Relaxed structures from a DFT study of these cases:
- Re (P63/mmc)
- pseudomorphic Re on Al(100)

They can include metastable forms and reference structures, such as a clean host or a free molecule. Learned potentials proposed many of the starting structures, and made any amorphous part.

Whole layers (Al9Re, net moment 0.3 μB), relaxed in r2SCAN+rVV10 with the first 2 atoms held:
10
Lattice="2.821 0 0 0 2.821 0 0 0 38" pbc="T T F"
Al 0 0 2
Al 1.411 1.411 3.995
Al 0 0 5.993
Al 1.411 1.411 7.978
Al 0 0 9.975
Al 1.411 1.411 11.966
Al 0 0 13.942
Al 1.411 1.411 15.967
Al 0 0 18.044
Re 1.411 1.411 19.805

Whole layers (Al9Re), relaxed in PBEsol with the first 2 atoms held:
10
Lattice="2.8386 0 0 0 2.8386 0 0 0 38.2364" pbc="T T F"
Al 0 0 2.012
Al 1.419 1.419 4.02
Al 0 0 6.024
Al 1.419 1.419 8.018
Al 0 0 10.021
Al 1.419 1.419 12.016
Al 0 0 13.998
Al 1.419 1.419 16.036
Al 0 0 18.128
Re 1.419 1.419 19.85

Whole layers (Al9Re), relaxed in rev-vdW-DF2 with the first 2 atoms held:
10
Lattice="2.8594 0 0 0 2.8594 0 0 0 38.5172" pbc="T T F"
Al 0 0 2.027
Al 1.43 1.43 4.049
Al 0 0 6.066
Al 1.43 1.43 8.072
Al 0 0 10.086
Al 1.43 1.43 12.091
Al 0 0 14.082
Al 1.43 1.43 16.138
Al 0 0 18.243
Re 1.43 1.43 19.969

Whole layers (Al9Re), relaxed in RPBE with the first 2 atoms held:
10
Lattice="2.8748 0 0 0 2.8748 0 0 0 38.725" pbc="T T F"
Al 0 0 2.038
Al 1.437 1.437 4.071
Al 0 0 6.101
Al 1.437 1.437 8.119
Al 0 0 10.146
Al 1.437 1.437 12.165
Al 0 0 14.169
Al 1.437 1.437 16.233
Al 0 0 18.352
Re 1.437 1.437 20.098

Whole layers (Al9Re2), relaxed in r2SCAN+rVV10 with the first 2 atoms held:
11
Lattice="2.821 0 0 0 2.821 0 0 0 38" pbc="T T F"
Al 0 0 2
Al 1.411 1.411 3.995
Al 0 0 5.989
Al 1.411 1.411 7.973
Al 0 0 9.97
Al 1.411 1.411 11.955
Al 0 0 13.938
Al 1.411 1.411 15.952
Al 0 0 18.017
Re 1.411 1.411 19.853
Re 0 0 21.453

Whole layers (Al9Re2), relaxed in PBEsol with the first 2 atoms held:
11
Lattice="2.8386 0 0 0 2.8386 0 0 0 38.2364" pbc="T T F"
Al 0 0 2.012
Al 1.419 1.419 4.02
Al 0 0 6.021
Al 1.419 1.419 8.015
Al 0 0 10.022
Al 1.419 1.419 12.015
Al 0 0 14.007
Al 1.419 1.419 16.034
Al 2.838 2.838 18.12
Re 1.419 1.419 19.955
Re 2.838 2.838 21.509

Whole layers (Al9Re2), relaxed in rev-vdW-DF2 with the first 2 atoms held:
11
Lattice="2.8594 0 0 0 2.8594 0 0 0 38.5172" pbc="T T F"
Al 0 0 2.027
Al 1.43 1.43 4.049
Al 0 0 6.061
Al 1.43 1.43 8.065
Al 0 0 10.081
Al 1.43 1.43 12.082
Al 0 0 14.083
Al 1.43 1.43 16.124
Al 0 0 18.22
Re 1.43 1.43 20.064
Re 0 0 21.618

Whole layers (Al9Re2), relaxed in RPBE with the first 2 atoms held:
11
Lattice="2.8748 0 0 0 2.8748 0 0 0 38.725" pbc="T T F"
Al 0 0 2.038
Al 1.437 1.437 4.071
Al 0 0 6.096
Al 1.437 1.437 8.113
Al 0 0 10.141
Al 1.437 1.437 12.156
Al 0 0 14.169
Al 1.437 1.437 16.22
Al 0 0 18.332
Re 1.437 1.437 20.197
Re 0 0 21.76

Whole layers (Al9Re3), relaxed in r2SCAN+rVV10 with the first 2 atoms held:
12
Lattice="2.821 0 0 0 2.821 0 0 0 38" pbc="T T F"
Al 0 0 2
Al 1.411 1.411 3.995
Al 0 0 5.997
Al 1.411 1.411 7.985
Al 0 0 9.989
Al 1.411 1.411 11.982
Al 0 0 13.97
Al 1.411 1.411 15.982
Al 0 0 18.068
Re 1.411 1.411 19.862
Re 0 0 21.689
Re 1.41 1.41 23.44

Whole layers (Al9Re3), relaxed in PBEsol with the first 2 atoms held:
12
Lattice="2.8386 0 0 0 2.8386 0 0 0 38.2364" pbc="T T F"
Al 0 0 2.012
Al 1.419 1.419 4.02
Al 0 0 6.028
Al 1.419 1.419 8.025
Al 2.838 2.838 10.036
Al 1.419 1.419 12.033
Al 2.838 2.838 14.027
Al 1.418 1.418 16.05
Al 2.837 2.837 18.146
Re 1.418 1.418 19.917
Re 2.837 2.837 21.731
Re 1.418 1.418 23.452

Whole layers (Al9Re3), relaxed in rev-vdW-DF2 with the first 2 atoms held:
12
Lattice="2.8594 0 0 0 2.8594 0 0 0 38.5172" pbc="T T F"
Al 0 0 2.027
Al 1.43 1.43 4.049
Al 0 0 6.069
Al 1.43 1.43 8.076
Al 0 0 10.098
Al 1.43 1.43 12.103
Al 0 0 14.106
Al 1.43 1.43 16.143
Al 0 0 18.25
Re 1.43 1.43 20.022
Re 0 0 21.847
Re 1.43 1.43 23.575

Whole layers (Al9Re3), relaxed in RPBE with the first 2 atoms held:
12
Lattice="2.8748 0 0 0 2.8748 0 0 0 38.725" pbc="T T F"
Al 0 0 2.038
Al 1.437 1.437 4.071
Al 0 0 6.105
Al 1.437 1.437 8.127
Al 0 0 10.163
Al 1.437 1.437 12.183
Al 0 0 14.201
Al 1.438 1.438 16.25
Al 0 0 18.375
Re 1.437 1.437 20.169
Re 0 0 22.009
Re 1.437 1.437 23.748

Whole layers (Al9Re), relaxed in r2SCAN+rVV10 with the first 2 atoms held:
10
Lattice="2.821 0 0 0 2.821 0 0 0 38" pbc="T T F"
Al 0 0 2
Al 1.411 1.411 3.995
Al 0 0 5.982
Al 1.411 1.411 7.97
Al 0 0 9.954
Al 1.411 1.411 11.931
Al 0 0 13.922
Al 1.411 1.411 15.99
Re 0 0 17.737
Al 1.411 1.411 19.475

Whole layers (Al9Re), relaxed in PBEsol with the first 2 atoms held:
10
Lattice="2.8386 0 0 0 2.8386 0 0 0 38.2364" pbc="T T F"
Al 0 0 2.012
Al 1.419 1.419 4.02
Al 0 0 6.015
Al 1.419 1.419 8.013
Al 0 0 10.005
Al 1.419 1.419 11.99
Al 0 0 13.995
Al 1.419 1.419 16.073
Re 0 0 17.792
Al 1.419 1.419 19.49

Whole layers (Al9Re), relaxed in rev-vdW-DF2 with the first 2 atoms held:
10
Lattice="2.8594 0 0 0 2.8594 0 0 0 38.5172" pbc="T T F"
Al 0 0 2.027
Al 1.43 1.43 4.049
Al 0 0 6.057
Al 1.43 1.43 8.07
Al 0 0 10.075
Al 1.43 1.43 12.072
Al 0 0 14.093
Al 1.43 1.43 16.186
Re 0 0 17.906
Al 1.43 1.43 19.611

Whole layers (Al9Re), relaxed in RPBE with the first 2 atoms held:
10
Lattice="2.8748 0 0 0 2.8748 0 0 0 38.725" pbc="T T F"
Al 0 0 2.038
Al 1.437 1.437 4.071
Al 0 0 6.091
Al 1.437 1.437 8.116
Al 0 0 10.132
Al 1.437 1.437 12.141
Al 0 0 14.172
Al 1.437 1.437 16.28
Re 0 0 18.021
Al 1.437 1.437 19.746
